Relaxed structures from a DFT study of B on Si's site at the 30° Shockley partial in Si (Fd-3m)

They can include metastable forms and reference structures, such as a clean host or a free molecule. Learned potentials proposed many of the starting structures, and made any amorphous part.

The defect in the dipole's cell (BSi575), relaxed in r2SCAN:
576
Lattice="20.5541 -18.8822 0.9265 19.5229 18.8822 -0.7957 0 0 15.3992" pbc="T T T"
Si 11.991 9.031 -0.319
Si 27.58 9.796 -0.251
Si 16.502 5.888 -0.151
Si 25.39 6.667 -0.175
Si 25.366 9.014 -0.186
Si 14.231 9.812 -0.202
Si 14.254 12.182 -0.179
Si 16.555 3.53 -0.085
Si 23.256 3.528 -0.061
Si 23.181 5.88 -0.126
Si 18.728 6.665 -0.124
Si 18.707 9.023 -0.139
Si 20.932 9.804 -0.135
Si 20.938 12.162 -0.105
Si 23.159 12.946 -0.132
Si 16.497 12.955 -0.116
Si 23.192 15.304 -0.064
Si 21.04 2.743 -0.042
Si 16.553 15.316 -0.039
Si 18.796 16.107 -0.017
Si 12.38 -0.414 0.141
Si 18.922 -0.396 0.082
Si 14.553 0.387 0.068
Si 21.129 0.388 0.062
Si 12.423 -2.782 0.267
Si 25.762 -2.74 0.251
Si 28.088 -6.655 0.402
Si 10.289 -6.041 0.437
Si 10.283 -3.732 0.437
Si 30.326 -3.437 0.445
Si 30.323 -5.829 0.503
Si 8.053 -6.748 0.561
Si 5.877 -2.777 0.672
Si 32.59 -2.695 0.833
Si 5.951 -0.395 0.849
Si 3.785 0.408 0.942
Si 39.545 -0.407 1.069
Si 37.354 0.4 1.124
Si 4.06 2.764 1.164
Si 6.329 3.53 1.243
Si 32.801 -0.347 1.285
Si 6.376 5.895 1.32
Si 33.027 3.603 1.471
Si 33.125 5.938 1.496
Si 8.625 6.649 1.518
Si 28.7 9.011 1.649
Si 10.874 9.844 1.578
Si 9.185 -0.627 1.718
Si 10.95 2.693 1.681
Si 13.136 5.88 1.68
Si 26.519 5.891 1.731
Si 28.734 6.664 1.66
Si 15.356 9.031 1.736
Si 24.258 9.794 1.749
Si 13.175 3.516 1.762
Si 26.607 3.542 1.822
Si 19.848 5.88 1.81
Si 15.368 6.668 1.758
Si 22.067 6.661 1.8
Si 22.04 9.015 1.786
Si 17.589 9.809 1.782
Si 24.255 12.144 1.775
Si 17.604 12.17 1.812
Si 19.834 12.953 1.828
Si 24.496 0.398 1.942
Si 17.687 2.744 1.862
Si 24.396 2.751 1.866
Si 30.777 2.975 1.872
Si 19.907 3.525 1.867
Si 19.884 15.311 1.903
Si 22.11 16.106 1.884
Si 15.599 -0.401 2.042
Si 22.288 -0.394 1.977
Si 28.839 -0.365 1.95
Si 11.246 0.367 2.038
Si 17.806 0.39 2.003
Si 17.953 -16.113 2.099
Si 20.18 -15.319 2.078
Si 20.184 -3.532 2.112
Si 15.726 -2.756 2.128
Si 22.404 -2.748 2.117
Si 20.237 -12.961 2.153
Si 15.812 -12.162 2.208
Si 22.467 -12.178 2.168
Si 15.818 -9.814 2.233
Si 22.487 -9.817 2.197
Si 18.034 -9.027 2.194
Si 24.719 -9.037 2.244
Si 18.016 -6.674 2.18
Si 24.711 -6.673 2.222
Si 13.569 -5.911 2.244
Si 20.235 -5.888 2.17
Si 13.528 -3.557 2.193
Si 26.907 -3.518 2.217
Si 26.941 -5.883 2.3
Si 9.17 -2.887 2.328
Si 29.127 -2.691 2.299
Si 30.88 0.658 2.27
Si 29.2 -9.849 2.402
Si 11.386 -9.074 2.353
Si 11.374 -6.736 2.373
Si 31.448 -6.654 2.462
Si 6.945 -5.964 2.499
Si 6.962 -3.624 2.547
Si 33.695 -5.895 2.661
Si 33.735 -3.527 2.74
Si 7.255 0.364 2.698
Si 36.005 -2.768 2.817
Si 2.713 -0.407 2.86
Si 0.521 0.399 2.913
Si 36.278 -0.414 3.04
Si 34.115 0.399 3.133
Si 7.475 2.705 3.152
Si 34.184 2.78 3.313
Si 31.97 6.663 3.425
Si 9.747 3.433 3.537
B 29.79 3.711 3.543
Si 29.79 5.737 3.541
Si 9.752 5.825 3.477
Si 11.991 9.032 3.532
Si 11.988 6.65 3.578
Si 14.229 9.817 3.649
Si 27.589 9.8 3.583
Si 14.32 2.736 3.728
Si 27.904 2.885 3.692
Si 16.497 5.884 3.699
Si 23.194 5.881 3.721
Si 18.724 6.664 3.726
Si 25.408 6.665 3.668
Si 18.707 9.023 3.71
Si 25.373 9.016 3.662
Si 20.932 9.805 3.713
Si 14.248 12.188 3.673
Si 20.944 12.164 3.742
Si 23.167 12.948 3.715
Si 16.491 12.957 3.739
Si 27.742 0.49 3.836
Si 21.04 2.743 3.8
Si 16.548 3.525 3.766
Si 23.252 3.526 3.773
Si 16.542 15.318 3.819
Si 23.214 15.307 3.781
Si 18.783 16.107 3.84
Si 18.961 -0.397 3.918
Si 25.573 -0.355 3.91
Si 14.441 0.385 3.949
Si 21.168 0.389 3.897
Si 21.267 -16.114 3.998
Si 16.871 -15.312 4.044
Si 23.511 -15.322 4.022
Si 19.058 -2.752 4.026
Si 12.227 -0.43 4.047
Si 16.916 -12.956 4.114
Si 23.574 -12.961 4.097
Si 19.135 -12.17 4.086
Si 19.147 -9.812 4.115
Si 21.371 -9.028 4.118
Si 21.357 -6.668 4.103
Si 16.896 -5.901 4.105
Si 23.584 -5.884 4.13
Si 16.848 -3.545 4.052
Si 23.544 -3.522 4.064
Si 12.416 -2.777 4.123
Si 25.766 -2.713 4.103
Si 25.816 -12.186 4.162
Si 12.486 -9.878 4.245
Si 25.843 -9.818 4.183
Si 14.693 -9.053 4.165
Si 14.685 -6.698 4.156
Si 28.083 -9.036 4.299
Si 28.092 -6.655 4.25
Si 10.245 -5.919 4.292
Si 30.33 -5.833 4.349
Si 10.225 -3.558 4.3
Si 30.342 -3.444 4.286
Si 8.048 -6.736 4.407
Si 5.918 -2.796 4.514
Si 6.131 -0.433 4.637
Si 32.62 -2.713 4.66
Si 3.922 0.391 4.746
Si 30.926 0.655 4.714
Si 32.968 -0.378 5.03
Si 39.485 -0.406 4.958
Si 37.291 0.399 5.023
Si 4.079 2.755 5.004
Si 6.343 3.52 5.077
Si 30.803 2.969 5.152
Si 33.061 3.608 5.233
Si 6.384 5.889 5.161
Si 33.135 5.943 5.314
Si 8.63 6.647 5.364
Si 10.874 9.845 5.429
Si 10.922 2.679 5.546
Si 13.127 5.869 5.533
Si 28.73 6.664 5.45
Si 28.7 9.01 5.484
Si 13.16 3.501 5.616
Si 26.611 3.541 5.583
Si 26.518 5.891 5.593
Si 15.362 6.661 5.608
Si 22.069 6.661 5.643
Si 15.354 9.025 5.584
Si 22.04 9.014 5.634
Si 17.588 9.805 5.631
Si 24.257 9.792 5.596
Si 24.25 12.141 5.628
Si 28.998 -0.341 5.686
Si 17.691 2.745 5.708
Si 24.396 2.753 5.689
Si 19.91 3.526 5.712
Si 19.85 5.882 5.656
Si 17.608 12.166 5.658
Si 19.838 12.951 5.674
Si 19.892 15.31 5.745
Si 22.12 16.107 5.724
Si 15.635 -0.402 5.846
Si 17.832 0.392 5.823
Si 24.46 0.4 5.825
Si 20.171 -15.318 5.936
Si 22.261 -0.395 5.851
Si 17.941 -16.114 5.957
Si 20.233 -12.96 6.006
Si 15.819 -12.158 6.05
Si 22.463 -12.173 6.021
Si 22.487 -9.812 6.048
Si 18.035 -9.026 6.043
Si 18.015 -6.673 6.033
Si 20.232 -5.889 6.021
Si 13.534 -3.561 6.04
Si 20.182 -3.533 5.963
Si 15.732 -2.757 5.969
Si 22.399 -2.748 5.968
Si 11.09 0.347 5.988
Si 15.82 -9.81 6.079
Si 24.721 -9.03 6.095
Si 24.718 -6.665 6.07
Si 13.574 -5.915 6.083
Si 26.951 -5.871 6.145
Si 26.925 -3.501 6.06
Si 29.158 -2.674 6.133
Si 11.386 -9.079 6.168
Si 11.378 -6.741 6.17
Si 29.201 -9.851 6.25
Si 31.443 -6.653 6.315
Si 9.143 -2.876 6.306
Si 6.938 -5.966 6.353
Si 6.944 -3.628 6.426
Si 33.687 -5.892 6.518
Si 33.724 -3.521 6.601
Si 35.988 -2.761 6.677
Si 2.774 -0.405 6.657
Si 0.58 0.399 6.723
Si 7.09 0.393 6.652
Si 36.144 -0.397 6.935
Si 9.141 -0.623 6.961
Si 33.935 0.424 7.045
Si 7.445 2.723 7.023
Si 34.111 2.788 7.148
Si 29.867 3.539 7.302
Si 9.745 5.83 7.331
Si 32.025 6.707 7.263
Si 9.731 3.441 7.394
Si 29.824 5.895 7.375
Si 11.984 6.65 7.429
Si 11.991 9.03 7.381
Si 27.58 9.796 7.417
Si 27.674 2.779 7.541
Si 16.502 5.888 7.548
Si 25.393 6.665 7.515
Si 25.368 9.013 7.511
Si 14.231 9.812 7.496
Si 14.255 12.181 7.518
Si 27.861 0.432 7.625
Si 14.334 2.735 7.574
Si 21.041 2.743 7.645
Si 16.555 3.531 7.613
Si 23.257 3.529 7.608
Si 23.182 5.881 7.57
Si 18.729 6.666 7.574
Si 18.707 9.024 7.56
Si 20.932 9.804 7.563
Si 20.938 12.162 7.594
Si 23.159 12.946 7.566
Si 16.498 12.954 7.583
Si 23.192 15.304 7.635
Si 25.648 -0.387 7.726
Si 16.555 15.314 7.659
Si 18.797 16.107 7.683
Si 21.282 -16.114 7.841
Si 12.38 -0.414 7.84
Si 18.922 -0.396 7.779
Si 14.553 0.387 7.767
Si 21.129 0.389 7.756
Si 16.825 -15.32 7.888
Si 23.523 -15.324 7.862
Si 23.58 -12.963 7.941
Si 19.125 -12.177 7.938
Si 16.844 -3.537 7.903
Si 23.537 -3.53 7.91
Si 19.053 -2.75 7.876
Si 25.763 -2.738 7.948
Si 16.901 -12.962 7.963
Si 25.822 -12.192 8.006
Si 19.142 -9.818 7.964
Si 25.845 -9.822 8.03
Si 14.704 -9.037 8.014
Si 21.367 -9.032 7.969
Si 14.682 -6.687 8.008
Si 21.356 -6.673 7.951
Si 16.893 -5.893 7.956
Si 23.583 -5.89 7.978
Si 12.422 -2.783 7.965
Si 12.492 -9.828 8.092
Si 28.083 -9.037 8.147
Si 28.088 -6.655 8.1
Si 10.289 -6.042 8.133
Si 10.284 -3.733 8.135
Si 30.327 -3.439 8.141
Si 8.053 -6.749 8.247
Si 30.323 -5.831 8.202
Si 5.877 -2.777 8.371
Si 32.597 -2.714 8.531
Si 5.951 -0.395 8.549
Si 3.785 0.409 8.641
Si 39.545 -0.407 8.768
Si 37.353 0.398 8.821
Si 4.058 2.764 8.865
Si 6.328 3.53 8.944
Si 32.815 -0.374 8.983
Si 6.375 5.895 9.02
Si 33.104 3.605 9.133
Si 33.126 5.945 9.177
Si 8.625 6.649 9.218
Si 30.892 2.876 9.316
Si 28.707 6.708 9.303
Si 28.69 9.046 9.328
Si 10.874 9.842 9.278
Si 9.185 -0.627 9.417
Si 10.951 2.693 9.381
Si 13.137 5.879 9.38
Si 26.509 5.895 9.434
Si 15.356 9.032 9.436
Si 24.258 9.796 9.445
Si 24.361 2.747 9.546
Si 13.176 3.515 9.462
Si 26.561 3.542 9.477
Si 19.847 5.88 9.508
Si 15.368 6.668 9.458
Si 22.066 6.66 9.495
Si 22.041 9.014 9.484
Si 17.589 9.809 9.482
Si 24.255 12.145 9.473
Si 17.604 12.17 9.512
Si 19.835 12.952 9.528
Si 28.831 -0.373 9.638
Si 24.487 0.393 9.633
Si 17.69 2.744 9.559
Si 19.911 3.525 9.561
Si 19.884 15.311 9.603
Si 22.11 16.106 9.583
Si 15.6 -0.4 9.74
Si 22.281 -0.397 9.673
Si 11.246 0.366 9.737
Si 17.807 0.391 9.701
Si 17.94 -16.114 9.789
Si 20.171 -15.32 9.774
Si 20.182 -3.534 9.81
Si 15.727 -2.755 9.827
Si 22.4 -2.751 9.815
Si 20.235 -12.962 9.852
Si 15.815 -12.161 9.904
Si 22.465 -12.179 9.868
Si 15.819 -9.811 9.929
Si 22.485 -9.818 9.896
Si 18.035 -9.028 9.892
Si 24.718 -9.039 9.943
Si 18.016 -6.674 9.879
Si 24.709 -6.676 9.92
Si 13.57 -5.908 9.942
Si 20.234 -5.89 9.868
Si 13.528 -3.554 9.892
Si 26.904 -3.523 9.915
Si 11.389 -9.071 10.046
Si 26.94 -5.887 9.998
Si 9.17 -2.888 10.027
Si 29.127 -2.699 9.997
Si 30.889 0.624 9.964
Si 29.199 -9.85 10.101
Si 11.375 -6.733 10.07
Si 31.448 -6.657 10.161
Si 6.947 -5.969 10.193
Si 6.963 -3.628 10.243
Si 33.697 -5.903 10.361
Si 33.741 -3.538 10.439
Si 7.255 0.363 10.398
Si 36.008 -2.773 10.517
Si 2.712 -0.406 10.559
Si 0.52 0.399 10.613
Si 36.283 -0.418 10.74
Si 34.116 0.382 10.834
Si 7.475 2.704 10.852
Si 34.185 2.763 11.013
Si 32.026 6.711 11.125
Si 9.747 3.432 11.236
Si 29.799 3.706 11.244
Si 9.752 5.825 11.177
Si 29.786 6.015 11.244
Si 11.991 9.031 11.232
Si 11.988 6.649 11.278
Si 27.586 9.804 11.283
Si 14.323 2.736 11.428
Si 27.656 2.77 11.41
Si 16.497 5.884 11.399
Si 23.187 5.881 11.42
Si 18.725 6.663 11.426
Si 25.398 6.671 11.367
Si 18.708 9.022 11.409
Si 25.37 9.021 11.361
Si 14.229 9.815 11.35
Si 20.933 9.804 11.413
Si 14.249 12.186 11.376
Si 20.945 12.163 11.442
Si 23.168 12.948 11.414
Si 16.492 12.955 11.44
Si 27.701 0.403 11.537
Si 21.035 2.743 11.499
Si 16.553 3.525 11.466
Si 23.245 3.527 11.472
Si 16.542 15.316 11.521
Si 23.214 15.307 11.48
Si 18.783 16.107 11.54
Si 18.961 -0.395 11.617
Si 25.528 -0.396 11.61
Si 14.442 0.385 11.648
Si 21.167 0.389 11.596
Si 21.257 -16.114 11.698
Si 16.869 -15.317 11.745
Si 23.504 -15.322 11.721
Si 19.059 -2.75 11.725
Si 12.228 -0.43 11.747
Si 16.91 -12.959 11.814
Si 23.572 -12.962 11.797
Si 19.131 -12.174 11.786
Si 19.143 -9.816 11.815
Si 21.367 -9.034 11.818
Si 21.351 -6.676 11.802
Si 16.903 -5.893 11.805
Si 23.576 -5.897 11.83
Si 16.851 -3.54 11.751
Si 23.528 -3.539 11.763
Si 12.416 -2.776 11.823
Si 25.748 -2.744 11.803
Si 25.815 -12.187 11.861
Si 12.507 -9.839 11.945
Si 25.842 -9.819 11.882
Si 14.712 -9.032 11.864
Si 14.692 -6.682 11.855
Si 28.082 -9.038 11.999
Si 28.091 -6.658 11.95
Si 10.245 -5.919 11.992
Si 30.329 -5.837 12.048
Si 10.225 -3.558 12
Si 30.341 -3.449 11.986
Si 8.046 -6.732 12.106
Si 5.92 -2.801 12.213
Si 6.131 -0.436 12.337
Si 32.625 -2.731 12.36
Si 3.922 0.389 12.445
Si 30.933 0.622 12.422
Si 32.98 -0.402 12.733
Si 39.486 -0.406 12.658
Si 37.291 0.397 12.726
Si 4.077 2.754 12.702
Si 6.342 3.519 12.775
Si 6.384 5.888 12.86
Si 33.123 3.609 12.962
Si 33.133 5.947 13.032
Si 30.923 2.867 13.11
Si 8.63 6.647 13.063
Si 10.873 9.845 13.129
Si 10.923 2.679 13.245
Si 13.127 5.869 13.233
Si 28.703 6.712 13.21
Si 28.689 9.048 13.205
Si 13.161 3.5 13.315
Si 26.554 3.546 13.339
Si 26.502 5.898 13.292
Si 15.362 6.66 13.308
Si 22.067 6.66 13.345
Si 15.354 9.025 13.284
Si 22.04 9.014 13.335
Si 17.589 9.804 13.331
Si 24.257 9.794 13.298
Si 24.25 12.143 13.329
Si 28.986 -0.353 13.394
Si 17.694 2.746 13.41
Si 24.356 2.747 13.409
Si 19.914 3.526 13.417
Si 19.85 5.881 13.357
Si 17.608 12.165 13.359
Si 19.839 12.951 13.374
Si 19.892 15.31 13.445
Si 22.121 16.106 13.423
Si 15.636 -0.4 13.546
Si 17.834 0.392 13.524
Si 24.45 0.392 13.532
Si 20.163 -15.319 13.64
Si 22.253 -0.399 13.553
Si 17.929 -16.115 13.667
Si 20.23 -12.961 13.707
Si 22.461 -12.175 13.721
Si 22.485 -9.814 13.748
Si 18.036 -9.027 13.744
Si 18.014 -6.673 13.733
Si 20.231 -5.891 13.721
Si 13.535 -3.558 13.741
Si 20.178 -3.535 13.664
Si 15.733 -2.755 13.669
Si 22.395 -2.753 13.669
Si 11.09 0.347 13.687
Si 15.819 -12.158 13.753
Si 15.82 -9.808 13.782
Si 24.719 -9.033 13.795
Si 24.715 -6.669 13.77
Si 13.576 -5.911 13.785
Si 26.949 -5.876 13.846
Si 26.919 -3.508 13.762
Si 29.154 -2.685 13.834
Si 11.389 -9.073 13.875
Si 11.379 -6.736 13.872
Si 29.2 -9.852 13.95
Si 31.443 -6.654 14.017
Si 9.144 -2.877 14.006
Si 6.94 -5.972 14.059
Si 6.945 -3.632 14.128
Si 33.687 -5.892 14.221
Si 33.722 -3.521 14.31
Si 35.986 -2.761 14.378
Si 2.775 -0.406 14.357
Si 0.58 0.399 14.423
Si 7.09 0.392 14.351
Si 36.144 -0.396 14.637
Si 9.141 -0.624 14.661
Si 33.935 0.427 14.748
Si 7.445 2.723 14.721
Si 34.108 2.79 14.901
Si 9.745 5.83 15.031
Si 32.024 6.707 14.982
Si 9.731 3.441 15.092
Si 29.822 5.896 15.097
Si 11.984 6.65 15.128
Si 29.871 3.54 15.158
Si 27.858 0.428 15.338
Si 14.334 2.735 15.274
Si 27.671 2.776 15.262
Si 25.645 -0.389 15.43
Si 21.282 -16.115 15.541
Si 16.824 -15.32 15.613
Si 23.523 -15.324 15.561
Si 23.579 -12.963 15.64
Si 19.124 -12.176 15.639
Si 16.844 -3.537 15.604
Si 23.537 -3.532 15.611
Si 19.053 -2.75 15.578
Si 16.9 -12.962 15.669
Si 25.822 -12.192 15.705
Si 19.142 -9.817 15.666
Si 25.845 -9.822 15.73
Si 14.704 -9.037 15.717
Si 21.367 -9.033 15.669
Si 14.682 -6.686 15.709
Si 21.356 -6.674 15.652
Si 16.893 -5.892 15.657
Si 23.583 -5.891 15.679
Si 12.491 -9.828 15.798
Si 28.083 -9.037 15.847
